Relaxed point defects in HfSn2O6 (Pmmm)

Each is one defect in a periodic cell, named by the atoms that it adds and removes. Nearby atoms may have rearranged, and its site needn't be the most stable one. Unless it was free, the lattice is the bulk crystal's, which may come from another functional.

O in place of one Hf atom (Hf15O97Sn32, charge -1, atomic moments summing to 0.9 μB), loosely relaxed in r2SCAN:
144
Lattice="6.7746 -6.4091 0 6.7746 6.4091 0 0 0 20.3342" pbc="T T T"
Sn 6.798 -3.22 0
Sn 6.806 -0.015 0.011
Sn 10.202 1.59 0.007
O 3.438 -3.218 1.34
O 3.406 -0.025 1.301
O 10.205 -0.012 1.333
O 3.416 3.201 1.304
O 6.803 6.151 1.913
O 6.741 -3.047 1.958
O 6.813 3.176 2.043
O 6.833 -0.001 2.064
Hf 6.734 4.817 3.251
Hf 3.359 -3.115 3.417
Hf 6.741 -1.745 3.351
O 4.685 -1.599 3.41
O 8.842 -1.646 3.418
O 11.466 -1.62 3.413
Hf 10.088 -0.125 3.407
Hf 3.347 0.055 3.385
O 2.154 1.582 3.435
O 4.758 1.587 3.384
Hf 6.807 1.558 3.405
O 8.961 1.6 3.382
Hf 3.333 3.116 3.394
O 2.063 -1.614 3.466
O 11.605 1.47 3.651
O 6.212 -5.061 3.947
O 6.815 0.01 4.726
O 13.245 0.124 4.671
O 6.798 3.188 4.699
O 6.726 -3.019 4.873
O 3.391 -3.197 5.495
O 10.161 -3.191 5.499
O 3.405 0.01 5.492
O 10.116 0.001 5.497
Sn 6.755 3.226 6.742
O 8.049 4.876 6.702
O 8.058 -4.803 6.81
Sn 6.749 -3.177 6.849
Sn 3.369 -1.576 6.796
Sn 10.133 -1.595 6.805
Sn 6.757 0.013 6.767
Sn 3.364 1.614 6.787
O 5.439 1.621 6.814
O 8.072 1.625 6.82
Sn 10.126 1.612 6.806
O 5.444 4.846 6.774
Sn 6.729 -6.36 6.871
O 5.419 -4.785 6.865
O 5.426 -1.566 6.898
O 8.079 -1.579 6.883
O 10.146 -3.198 8.117
O 3.328 0.02 8.118
O 10.166 0.011 8.12
O 10.104 3.231 8.111
O 6.774 3.239 8.836
O 6.767 -6.394 8.903
O 6.771 -3.201 8.898
O 6.77 0.021 8.856
Sn 6.766 1.62 10.143
Sn 6.764 -4.789 10.215
Sn 3.378 -3.193 10.165
Sn 10.152 -3.197 10.167
O 2.059 -1.592 10.188
O 4.694 -1.591 10.165
Sn 6.765 -1.575 10.172
O 8.837 -1.592 10.182
O 11.471 -1.595 10.171
Sn 3.379 0.011 10.166
Sn 10.154 0.009 10.168
O 2.058 1.612 10.196
O 4.695 1.613 10.159
O 8.838 1.613 10.171
O 11.47 1.615 10.174
Sn 6.763 4.809 10.186
O 6.764 -3.178 11.5
O 6.766 0.023 11.481
O 13.536 0.004 11.499
O 6.766 3.203 11.479
O 3.394 -3.201 12.221
O 3.398 0.007 12.221
O 10.171 0.008 12.223
O 3.398 3.209 12.222
O 5.466 -4.802 13.547
O 8.099 -4.803 13.534
Sn 3.396 -1.599 13.53
O 5.463 -1.596 13.54
O 8.102 -1.597 13.529
Sn 10.171 -1.598 13.532
Sn 6.782 0.003 13.549
Sn 3.395 1.607 13.534
O 5.465 1.605 13.549
O 8.102 1.605 13.539
Sn 10.172 1.607 13.537
Sn 6.782 3.206 13.55
O 5.465 4.807 13.536
O 8.101 4.807 13.524
Sn 6.782 -3.197 13.562
Sn 0.007 0.001 13.56
O 3.399 -3.2 14.846
O 3.39 0 14.842
O 10.173 0.001 14.846
O 3.393 3.209 14.843
O 6.793 -3.197 15.613
O 0.02 -0.01 15.608
O 6.794 -0.017 15.606
O 6.793 3.208 15.602
Hf 6.793 -4.807 16.937
Hf 3.407 -3.21 16.937
O 2.091 -1.61 16.918
O 4.719 -1.604 16.917
O 8.866 -1.605 16.923
O 11.494 -1.606 16.912
Hf 3.402 -0.003 16.933
Hf 10.179 -0.003 16.938
O 2.089 1.599 16.905
O 4.718 1.597 16.896
Hf 6.792 1.592 16.923
O 8.867 1.599 16.907
O 11.495 1.597 16.904
Hf 3.404 3.2 16.933
Hf 6.793 4.796 16.948
Hf 6.792 -1.602 16.967
O 6.795 -3.217 18.248
O 0.024 -0.001 18.232
O 6.801 0.015 18.248
O 6.795 3.178 18.233
O 3.425 -3.228 19.001
O 3.411 0 18.989
O 10.189 0 19.001
O 3.412 3.185 18.99
O 5.475 -1.59 20.224
O 8.138 -1.597 20.244
O 5.473 4.77 20.207
O 8.144 4.764 20.211
O 5.477 -4.827 20.272
O 8.126 -4.817 20.263
Sn 3.426 -1.615 20.314
Sn 10.197 -1.615 20.317
Sn 0.035 -0.014 20.301
Sn 3.408 1.591 20.33
O 5.483 1.589 20.314
O 8.131 1.594 20.314
Sn 6.802 3.193 20.312

O in place of one Hf atom (Hf15O97Sn32, charge -3, atomic moments summing to 0.9 μB), loosely relaxed in r2SCAN:
144
Lattice="6.7746 -6.4091 0 6.7746 6.4091 0 0 0 20.3342" pbc="T T T"
Sn 6.789 -3.214 0.004
Sn 0.02 -0.005 0.009
Sn 6.779 -0.009 0.008
Sn 3.417 1.571 0.033
Sn 10.171 1.604 0.007
Sn 6.787 3.201 0.003
Sn 3.401 -1.573 0.052
O 3.425 0.003 1.233
O 10.161 -0.009 1.286
O 3.461 3.231 1.261
O 10.156 3.188 1.284
O 6.768 -3.249 2.036
O 6.787 -0.025 2.041
O 13.459 -0.029 2.045
O 6.767 3.185 2.024
O 1.983 1.646 2.704
Hf 6.613 -4.848 3.393
Hf 3.319 -3.082 3.401
O 4.802 -1.842 3.41
O 1.947 -1.731 3.399
Hf 6.705 -1.62 3.391
O 8.831 -1.649 3.393
O 11.439 -1.619 3.39
Hf 10.071 -0.033 3.399
Hf 6.715 1.578 3.391
O 8.825 1.568 3.393
O 11.43 1.552 3.39
O 4.783 1.749 3.372
Hf 3.474 3.141 3.401
Hf 6.803 4.777 3.392
O 2.015 1.571 4.081
O 6.797 -3.262 4.734
O 6.785 -0.021 4.734
O 13.444 -0.031 4.733
O 6.756 3.182 4.752
O 10.163 -0.01 5.507
O 3.453 3.223 5.53
O 10.153 3.186 5.514
O 3.43 0.004 5.568
O 5.464 -4.817 6.848
Sn 6.792 -3.217 6.777
Sn 3.401 -1.575 6.753
O 8.109 -1.61 6.839
Sn 10.182 -1.611 6.806
Sn 0.017 -0.006 6.774
Sn 6.778 -0.011 6.773
Sn 3.416 1.569 6.776
O 8.104 1.587 6.847
Sn 10.169 1.604 6.793
Sn 6.787 3.199 6.78
O 8.087 4.797 6.847
O 8.094 -4.81 6.854
O 5.49 -1.628 6.857
O 5.493 1.601 6.889
O 5.471 4.808 6.879
O 3.396 -3.194 8.124
O 10.172 -0.003 8.132
O 3.391 3.184 8.134
O 3.4 -0.011 8.18
O 6.798 -3.216 8.878
O 0.022 -0.008 8.878
O 6.799 -0.014 8.878
O 6.803 3.195 8.881
Sn 6.798 -4.817 10.171
Sn 3.405 -3.207 10.159
O 2.084 -1.614 10.233
O 4.729 -1.616 10.226
Sn 6.794 -1.614 10.171
O 8.864 -1.609 10.208
O 11.498 -1.609 10.199
Sn 3.405 -0.008 10.178
Sn 10.18 -0.006 10.168
O 2.085 1.599 10.233
O 4.728 1.599 10.223
Sn 6.794 1.592 10.169
O 8.864 1.595 10.207
O 11.498 1.596 10.199
Sn 3.405 3.195 10.165
Sn 6.797 4.796 10.17
O 6.793 -3.215 11.5
O 0.01 -0.01 11.498
O 6.799 -0.009 11.498
O 6.79 3.194 11.5
O 3.409 -3.217 12.23
O 3.411 -0.01 12.233
O 10.185 -0.008 12.231
O 3.411 3.199 12.231
O 8.111 -4.814 13.547
Sn 3.408 -1.616 13.538
O 5.477 -1.611 13.55
O 8.112 -1.609 13.549
Sn 10.183 -1.612 13.537
Sn 3.408 1.594 13.536
Sn 10.183 1.595 13.538
O 8.111 4.799 13.548
O 5.476 -4.815 13.551
Sn 6.793 -3.211 13.555
Sn 0.018 -0.007 13.554
Sn 6.792 -0.007 13.555
O 5.476 1.595 13.55
O 8.112 1.594 13.55
Sn 6.792 3.198 13.555
O 5.475 4.8 13.551
O 3.403 -3.216 14.849
O 3.404 -0.01 14.832
O 10.179 -0.009 14.845
O 3.403 3.198 14.844
O 6.789 -3.212 15.603
O 0.007 -0.008 15.604
O 6.791 -0.007 15.605
O 6.787 3.197 15.605
Hf 6.786 -4.815 16.944
O 2.078 -1.613 16.887
O 4.715 -1.615 16.888
Hf 6.782 -1.611 16.944
O 8.856 -1.608 16.905
O 11.486 -1.608 16.908
Hf 3.396 -0.008 16.938
Hf 10.17 -0.006 16.938
O 2.078 1.599 16.884
O 4.715 1.599 16.888
Hf 6.781 1.594 16.947
O 8.856 1.595 16.907
O 11.486 1.596 16.909
Hf 3.394 3.194 16.947
Hf 6.786 4.8 16.946
Hf 3.394 -3.207 16.958
O 6.788 -3.214 18.235
O 0.015 -0.004 18.236
O 6.789 -0.011 18.237
O 6.793 3.198 18.233
O 3.401 -0.009 18.931
O 3.399 -3.193 18.994
O 10.174 -0.001 18.981
O 3.395 3.184 18.98
O 5.484 -1.623 20.246
O 5.491 1.602 20.222
O 5.47 4.811 20.23
O 5.462 -4.818 20.258
O 8.097 -4.806 20.257
O 8.111 -1.609 20.266
Sn 10.184 -1.608 20.325
O 8.107 1.589 20.259
O 8.092 4.798 20.257

O in place of one Sn atom (Hf16O97Sn31, charge -2), loosely relaxed in r2SCAN:
144
Lattice="6.7746 -6.4091 0 6.7746 6.4091 0 0 0 20.3342" pbc="T T T"
Sn 6.861 -3.271 0.008
Sn 3.393 -1.616 -0.002
O 8.109 -1.58 0
Sn 6.755 -0.002 0.019
Sn 3.392 1.608 0
O 8.099 1.581 0.001
Sn 6.845 3.273 0.013
O 3.479 -3.254 1.334
O 3.484 -0.005 1.329
O 10.201 0.001 1.311
O 3.462 3.24 1.34
O 6.764 -3.193 2.087
O 6.774 -0.002 2.092
O 6.768 3.186 2.093
O 13.522 -0.001 2.186
Hf 6.792 -4.859 3.331
Hf 6.791 4.855 3.329
Hf 3.411 -3.21 3.386
O 2.099 -1.615 3.409
O 4.715 -1.602 3.441
Hf 6.788 -1.618 3.403
O 8.864 -1.598 3.409
Hf 3.393 -0.002 3.371
Hf 10.196 -0.002 3.377
O 2.098 1.609 3.412
O 4.715 1.598 3.443
Hf 6.788 1.614 3.406
O 8.864 1.595 3.409
Hf 3.409 3.205 3.387
O 11.484 -1.607 3.46
O 11.485 1.603 3.464
O 6.796 -3.192 4.744
O 6.794 -0.003 4.741
O 6.796 3.19 4.745
O 0.036 -0.002 4.769
O 3.393 -3.206 5.497
O 3.391 -0.002 5.492
O 10.165 -0.001 5.492
O 3.392 3.204 5.499
O 5.465 -4.805 6.832
O 8.104 -4.804 6.846
Sn 6.783 -3.205 6.774
Sn 3.396 -1.602 6.794
O 5.464 -1.6 6.827
O 8.104 -1.6 6.837
Sn 10.175 -1.602 6.795
Sn 0.01 -0.001 6.782
Sn 6.784 -0.001 6.782
Sn 3.396 1.6 6.795
O 5.464 1.599 6.826
O 8.104 1.599 6.836
Sn 10.175 1.6 6.794
Sn 6.783 3.204 6.774
O 5.464 4.805 6.833
O 8.104 4.802 6.846
O 3.397 -3.206 8.121
O 3.396 -0.001 8.121
O 10.17 0 8.12
O 3.397 3.204 8.121
O 6.773 -3.205 8.861
O -0.001 0 8.865
O 6.775 0.001 8.862
O 6.774 3.206 8.862
Sn 6.772 -4.809 10.167
Sn 3.386 -3.204 10.165
Sn 10.16 -3.205 10.166
O 2.068 -1.601 10.18
O 4.702 -1.601 10.182
Sn 6.771 -1.603 10.163
O 8.841 -1.602 10.177
O 11.476 -1.602 10.184
Sn 3.385 0.001 10.167
Sn 10.16 0 10.166
O 2.067 1.603 10.179
O 4.703 1.602 10.182
Sn 6.771 1.605 10.164
O 8.841 1.603 10.177
O 11.476 1.602 10.183
Sn 6.772 4.81 10.169
O 6.767 -3.205 11.482
O 6.769 0.001 11.482
O 13.543 0.001 11.492
O 6.768 3.207 11.484
O 10.154 -3.205 12.221
O 3.38 0.002 12.223
O 10.149 0.002 12.22
O 10.156 3.208 12.22
O 5.446 -4.809 13.543
O 8.079 -4.807 13.538
Sn 6.763 -3.204 13.546
Sn 3.375 -1.598 13.54
O 5.446 -1.603 13.528
O 8.078 -1.604 13.529
Sn 10.146 -1.602 13.534
Sn 6.764 0.001 13.549
Sn 3.375 1.602 13.541
O 5.447 1.606 13.532
O 8.078 1.607 13.532
Sn 10.146 1.606 13.534
O 5.445 4.812 13.54
O 8.08 4.81 13.536
Sn 13.541 0.001 13.573
Sn 6.763 3.208 13.55
O 10.144 -3.203 14.836
O 3.374 0.001 14.845
O 10.147 0.002 14.833
O 10.143 3.208 14.836
O 6.758 -3.208 15.598
O 0.008 -0.001 15.648
O 6.762 0.003 15.594
O 6.758 3.225 15.606
Hf 6.755 -4.755 16.942
Hf 10.141 -3.204 16.949
O 2.048 -1.582 16.933
O 4.69 -1.606 16.879
Hf 6.76 -1.586 16.948
O 8.832 -1.598 16.874
O 11.462 -1.6 16.897
Hf 10.147 0.003 16.934
O 2.049 1.587 16.923
O 4.69 1.611 16.879
Hf 6.759 1.595 16.947
O 8.831 1.603 16.875
O 11.462 1.607 16.89
Hf 10.14 3.209 16.947
Hf 3.384 0.002 16.966
Hf 6.753 4.767 16.963
O 6.789 -3.176 18.219
O 6.762 0.003 18.243
O 6.785 3.178 18.223
O 13.396 0.023 18.308
O 10.172 -3.188 18.963
O 3.48 -0.003 18.991
O 10.067 -0.002 18.972
O 10.181 3.18 18.963
O 12.709 0.03 19.614
O 5.426 -4.724 20.153
O 5.419 4.704 20.186
O 8.209 -4.692 20.305
O 5.485 -1.639 20.311
Sn 10.176 -1.602 20.314
O 5.48 1.627 20.315
Sn 10.16 1.594 20.309
O 8.211 4.681 20.302

O in place of one Sn atom (Hf16O97Sn31, charge -1, atomic moments summing to 0.9 μB), loosely relaxed in r2SCAN:
144
Lattice="6.7746 -6.4091 0 6.7746 6.4091 0 0 0 20.3342" pbc="T T T"
O 8.199 -4.702 0.036
Sn 6.733 0.012 0.023
Sn 3.408 1.583 0.011
O 8.071 1.579 0.007
Sn 6.822 3.279 0.025
O 3.553 -3.306 1.305
O 3.493 -0.039 1.32
O 10.226 -0.001 1.309
O 3.425 3.216 1.337
O 6.749 -3.205 2.048
O 6.767 -0.016 2.082
O 6.77 3.185 2.088
O 13.508 -0.017 2.167
Hf 6.799 -4.873 3.32
Hf 6.796 4.849 3.338
Hf 3.422 -3.227 3.395
O 2.106 -1.636 3.374
O 4.718 -1.618 3.43
Hf 6.79 -1.63 3.405
O 8.863 -1.608 3.389
O 11.485 -1.623 3.444
Hf 3.397 -0.016 3.376
Hf 10.2 -0.015 3.396
O 2.099 1.593 3.391
O 4.717 1.587 3.425
Hf 6.79 1.609 3.408
O 8.869 1.585 3.381
Hf 3.408 3.191 3.399
O 11.492 1.587 3.46
O 6.803 -3.209 4.725
O 6.799 -0.014 4.726
O 6.799 3.183 4.735
O 0.045 -0.007 4.758
O 3.387 -0.011 5.483
O 10.161 -0.009 5.488
O 3.385 3.195 5.494
O 10.167 3.193 5.486
O 5.463 -4.81 6.818
O 8.102 -4.809 6.841
Sn 6.782 -3.21 6.767
Sn 3.394 -1.609 6.792
O 5.463 -1.605 6.804
O 8.101 -1.604 6.825
Sn 10.172 -1.611 6.798
Sn 0.009 -0.005 6.78
Sn 6.782 -0.004 6.778
Sn 3.393 1.591 6.796
O 5.462 1.595 6.808
O 8.102 1.595 6.826
Sn 10.173 1.594 6.797
Sn 6.781 3.202 6.773
O 5.461 4.801 6.814
O 8.103 4.798 6.834
O 3.395 -3.209 8.116
O 3.396 -0.008 8.118
O 10.168 -0.006 8.119
O 3.397 3.198 8.119
O 6.764 -3.203 8.854
O 6.766 0.003 8.857
O 13.54 -0.007 8.862
O 6.764 3.207 8.862
Sn 6.762 -4.812 10.153
Sn 10.153 -3.205 10.167
O 2.06 -1.602 10.186
O 4.694 -1.601 10.189
Sn 6.762 -1.598 10.156
O 8.833 -1.602 10.179
O 11.467 -1.602 10.196
Sn 3.379 0.001 10.167
Sn 10.153 0.001 10.167
O 2.059 1.601 10.174
O 4.694 1.602 10.186
Sn 6.762 1.608 10.164
O 8.834 1.604 10.176
O 11.469 1.603 10.183
Sn 10.153 3.205 10.165
Sn 6.761 4.809 10.175
O 6.762 -3.209 11.47
O 6.76 0.008 11.482
O 13.533 0.009 11.5
O 6.761 3.207 11.494
O 10.137 -3.208 12.228
O 3.363 0.014 12.23
O 10.146 0.014 12.227
O 10.148 3.209 12.228
Sn 6.753 -3.187 13.515
Sn 3.363 -1.59 13.536
O 5.433 -1.593 13.518
O 8.069 -1.592 13.515
Sn 10.134 -1.598 13.528
Sn 6.753 0.008 13.547
Sn 10.135 1.614 13.543
O 8.067 4.819 13.548
O 5.44 -4.799 13.592
O 8.061 -4.801 13.592
Sn 13.528 0.002 13.58
Sn 3.363 1.608 13.553
O 5.438 1.617 13.567
O 8.066 1.616 13.566
Sn 6.754 3.219 13.561
O 5.434 4.817 13.552
O 10.128 -3.191 14.85
O 10.139 0.001 14.839
O 10.119 3.224 14.849
O 3.368 0 14.858
O 6.76 -3.132 15.577
O 6.753 0.001 15.603
O 6.76 3.264 15.639
O 6.762 6.383 15.691
Hf 6.749 -4.702 16.819
O 11.458 1.63 16.837
O 4.682 -1.605 16.907
O 8.828 -1.578 16.908
O 11.46 -1.603 16.929
Hf 10.156 0.011 16.923
O 2.036 1.59 16.912
O 4.68 1.621 16.896
Hf 6.75 1.605 16.932
O 8.829 1.6 16.907
Hf 10.129 3.214 16.944
Hf 10.126 -3.197 16.953
O 2.036 -1.575 16.995
Hf 6.753 -1.558 16.969
Hf 3.379 0.008 16.966
Hf 6.742 4.762 17.025
O 6.802 -3.2 18.219
O 6.788 3.153 18.243
O 6.747 0.025 18.257
O 13.316 0.169 18.338
O 3.493 -3.292 18.986
O 10.123 -3.217 18.981
O 3.471 -0.013 19.002
O 10.154 0.002 18.979
O 13.12 0.342 19.766
O 5.553 -4.901 20.015
O 5.394 4.667 20.115
O 8.217 4.661 20.245
Sn 6.93 -3.2 20.322
O 5.503 -1.663 20.278
Sn 3.401 -1.646 20.327
Sn 10.199 -1.615 20.323
O 8.133 -1.537 20.309
O 5.469 1.627 20.33
Sn 10.089 1.556 20.314

O in place of one Sn atom (Hf16O97Sn31, charge -3, atomic moments summing to 0.9 μB), loosely relaxed in r2SCAN:
144
Lattice="6.7746 -6.4091 0 6.7746 6.4091 0 0 0 20.3342" pbc="T T T"
O 5.375 -4.709 -0.002
O 8.201 -4.613 0.005
Sn 6.613 -3.207 0
O 8.081 -1.658 -0.001
Sn 3.342 -1.596 0
Sn 10.19 -1.619 -0.001
O 5.43 -1.523 0.001
Sn 6.858 0 -0.001
Sn 3.524 1.606 -0.001
O 5.535 1.582 0
O 8.128 1.601 -0.001
Sn 10.194 1.606 -0.001
Sn 6.772 3.287 -0.001
O 8.193 4.598 0.006
O 5.359 4.652 -0.001
O 3.424 0.03 1.338
O 10.095 -0.015 1.339
O 3.435 -3.196 1.368
O 3.36 3.161 1.357
O 6.763 -3.191 2.097
O 6.794 -0.006 2.095
O 6.764 3.169 2.113
O 0.015 0.009 2.213
Hf 6.767 4.842 3.318
Hf 6.76 -4.853 3.355
O 2.076 -1.613 3.446
O 4.696 -1.59 3.445
Hf 6.769 -1.616 3.401
O 8.844 -1.61 3.444
O 11.461 -1.612 3.441
Hf 3.359 -0.001 3.388
Hf 10.165 -0.005 3.372
O 4.695 1.589 3.445
Hf 6.772 1.614 3.404
O 8.846 1.598 3.444
Hf 3.383 3.198 3.394
Hf 10.161 3.202 3.384
O 2.07 1.608 3.466
O 11.461 1.598 3.461
O 6.77 -0.008 4.748
O 6.763 -3.188 4.753
O 6.767 3.191 4.752
O 6.761 6.397 4.779
O 3.376 -0.005 5.503
O 10.149 -0.008 5.498
O 3.382 3.199 5.507
O 10.157 3.202 5.506
O 5.442 -4.807 6.839
O 8.083 -4.807 6.839
Sn 6.764 -3.208 6.777
Sn 3.372 -1.609 6.8
O 5.442 -1.602 6.837
O 8.083 -1.604 6.837
Sn 10.151 -1.606 6.798
Sn 6.765 -0.004 6.784
Sn 13.539 -0.004 6.785
Sn 3.372 1.597 6.799
O 5.442 1.595 6.832
O 8.083 1.595 6.833
Sn 10.151 1.596 6.794
Sn 6.764 3.202 6.775
O 5.441 4.799 6.846
O 8.084 4.8 6.845
O 10.148 -3.21 8.122
O 3.373 -0.005 8.122
O 10.15 -0.004 8.121
O 10.149 3.197 8.123
O 6.762 -3.209 8.858
O 6.762 -0.005 8.86
O 13.537 -0.005 8.861
O 6.762 3.196 8.857
Sn 6.759 -4.811 10.167
Sn 10.149 -3.208 10.167
O 2.055 -1.607 10.167
O 4.69 -1.607 10.166
Sn 6.759 -1.609 10.167
O 8.83 -1.605 10.167
O 11.465 -1.607 10.166
Sn 3.374 -0.005 10.167
Sn 10.15 -0.004 10.167
O 2.055 1.598 10.167
O 4.69 1.597 10.166
Sn 6.759 1.597 10.167
O 8.83 1.597 10.167
O 11.466 1.597 10.166
Sn 10.149 3.199 10.167
Sn 6.759 4.798 10.166
O 6.76 -3.209 11.475
O 6.759 -0.005 11.473
O 13.535 -0.006 11.472
O 6.759 3.196 11.476
O 10.149 -3.21 12.211
O 3.374 -0.005 12.211
O 10.151 -0.004 12.212
O 10.15 3.197 12.211
O 5.441 -4.807 13.494
O 8.082 -4.807 13.492
Sn 3.371 -1.608 13.533
O 5.441 -1.603 13.497
O 8.082 -1.604 13.495
Sn 10.15 -1.606 13.535
Sn 6.764 -0.004 13.55
Sn 13.538 -0.005 13.547
Sn 3.371 1.596 13.533
O 5.441 1.595 13.502
O 8.082 1.595 13.499
Sn 10.149 1.595 13.539
O 5.44 4.799 13.488
O 8.083 4.8 13.487
Sn 6.763 -3.208 13.556
Sn 6.764 3.202 13.558
O 10.153 -3.211 14.826
O 3.375 -0.005 14.831
O 10.146 -0.008 14.835
O 10.153 3.201 14.826
O 6.765 -3.189 15.581
O 6.771 -0.008 15.585
O 6.768 3.19 15.581
O 6.762 6.398 15.553
O 2.075 -1.612 16.887
O 4.695 -1.591 16.886
Hf 6.769 -1.615 16.933
O 8.843 -1.61 16.89
O 11.46 -1.613 16.889
Hf 3.36 -0.002 16.945
O 2.069 1.607 16.87
O 4.695 1.59 16.887
Hf 6.772 1.613 16.93
O 8.845 1.597 16.89
O 11.46 1.599 16.871
Hf 3.382 3.198 16.939
Hf 10.159 3.202 16.95
Hf 6.759 -4.854 16.978
Hf 10.166 -0.006 16.961
Hf 6.766 4.842 17.013
O 0.01 0.007 18.119
O 6.762 -3.191 18.236
O 6.791 -0.006 18.238
O 6.764 3.17 18.22
O 3.433 -3.195 18.966
O 3.429 0.029 18.995
O 10.097 -0.015 18.994
O 3.361 3.161 18.976
O 0.994 0.479 20.318

O in place of one Sn atom (Hf16O97Sn31, charge +1, atomic moments summing to 0.8 μB), loosely relaxed in r2SCAN:
144
Lattice="6.7746 -6.4091 0 6.7746 6.4091 0 0 0 20.3342" pbc="T T T"
Sn 6.665 -3.204 0.008
O 8.043 -1.659 0.046
O 5.449 -1.564 0.021
Sn 3.446 1.56 0.007
O 5.368 4.696 0.061
O 7.983 -4.892 0.317
O 8.173 4.64 0.27
O 7.135 -6.005 0.577
O 3.399 -0.005 1.326
O 10.108 -0.021 1.306
O 3.356 3.166 1.313
O 10.095 3.226 1.311
O 0.215 0.191 1.945
O 6.789 0.022 2.049
O 6.748 3.199 2.042
O 6.753 -3.19 2.092
O 11.508 -1.572 3.316
Hf 3.398 -3.19 3.4
O 2.071 -1.589 3.381
O 4.708 -1.586 3.384
Hf 6.784 -1.554 3.368
O 8.859 -1.598 3.389
Hf 3.392 0.015 3.409
Hf 10.165 0.012 3.376
O 2.082 1.635 3.438
O 4.713 1.612 3.382
Hf 6.783 1.594 3.379
O 8.854 1.62 3.386
O 11.499 1.611 3.358
Hf 3.408 3.22 3.409
Hf 6.794 4.754 3.394
Hf 6.789 -4.684 3.516
O 6.772 6.404 4.625
O 6.78 -3.125 4.741
O 6.781 0.018 4.705
O 6.781 3.238 4.683
O 3.404 -3.192 5.462
O 3.408 0.006 5.472
O 10.179 0.006 5.454
O 3.42 3.223 5.467
O 5.479 -4.798 6.719
O 8.101 -4.799 6.717
O 5.475 1.617 6.749
O 8.104 1.616 6.745
O 5.476 4.818 6.743
O 8.104 4.817 6.739
Sn 6.79 -3.187 6.821
Sn 3.406 -1.594 6.801
O 5.472 -1.591 6.783
O 8.107 -1.59 6.779
Sn 10.177 -1.588 6.795
Sn 0.013 0.005 6.77
Sn 6.788 0.01 6.787
Sn 3.405 1.612 6.793
Sn 10.177 1.608 6.784
Sn 6.789 3.214 6.792
O 3.401 -3.204 8.09
O 3.391 0.011 8.094
O 10.182 0.012 8.09
O 3.394 3.211 8.092
O 0.008 0.007 8.834
O 6.782 0.004 8.846
O 6.782 3.207 8.842
O 6.782 -3.21 8.859
O 2.076 -1.603 10.138
O 4.708 -1.603 10.147
O 8.849 -1.602 10.142
O 11.482 -1.602 10.143
O 2.075 1.602 10.148
O 4.707 1.603 10.149
O 8.85 1.602 10.143
Sn 6.779 -4.811 10.18
Sn 3.391 -3.206 10.16
Sn 6.779 -1.601 10.175
Sn 3.391 0 10.161
Sn 10.166 0 10.16
Sn 6.779 1.603 10.169
O 11.483 1.601 10.151
Sn 3.391 3.205 10.162
Sn 6.78 4.808 10.163
O 6.777 -3.204 11.483
O 6.776 0 11.477
O 6.777 3.204 11.474
O 6.778 6.402 11.475
O 3.382 -0.009 12.214
O 10.152 -0.011 12.214
O 3.381 3.199 12.216
O 10.153 3.196 12.213
O 5.446 -4.815 13.521
O 8.086 -4.815 13.534
Sn 3.377 -1.614 13.52
O 5.448 -1.61 13.542
Sn 10.152 -1.613 13.525
Sn 6.766 -0.008 13.548
Sn 3.376 1.592 13.519
O 5.447 1.591 13.535
O 8.085 1.591 13.543
Sn 10.154 1.59 13.52
O 5.446 4.796 13.533
O 8.086 4.797 13.541
Sn 6.766 6.402 13.55
Sn 6.765 -3.216 13.565
O 8.083 -1.611 13.554
Sn 6.766 3.197 13.551
O 3.384 -0.012 14.844
O 10.157 -0.012 14.848
O 3.378 3.189 14.848
O 10.162 3.191 14.842
O 6.75 -3.234 15.632
O 6.758 -0.019 15.621
O 13.519 -0.009 15.597
O 6.758 3.174 15.613
O 2.067 -1.628 16.914
Hf 6.766 -1.638 16.919
O 8.835 -1.623 16.926
Hf 3.361 -0.018 16.903
Hf 10.153 -0.022 16.917
O 2.056 1.577 16.913
Hf 6.763 1.59 16.918
O 8.838 1.585 16.939
Hf 3.36 3.179 16.91
Hf 10.153 3.187 16.907
Hf 6.754 -4.875 17.011
O 4.691 -1.612 16.963
O 11.452 -1.637 16.97
O 4.686 1.584 16.969
O 11.459 1.582 16.964
Hf 6.759 4.825 16.955
O 6.82 6.356 18.217
O 6.803 -3.219 18.3
O 6.78 -0.024 18.262
O 6.775 3.194 18.275
O 10.021 -3.284 19.033
O 3.309 -0.006 19.022
O 10.097 -0.042 19.009
O 10.151 3.208 19.004
O 5.358 -4.702 20.311
Sn 3.435 -1.601 20.307
Sn 10.079 -1.628 20.314
Sn 6.805 -0.009 20.303
O 5.468 1.567 20.323
O 8.082 1.594 20.332
Sn 10.129 1.58 20.31
Sn 6.746 3.178 20.3
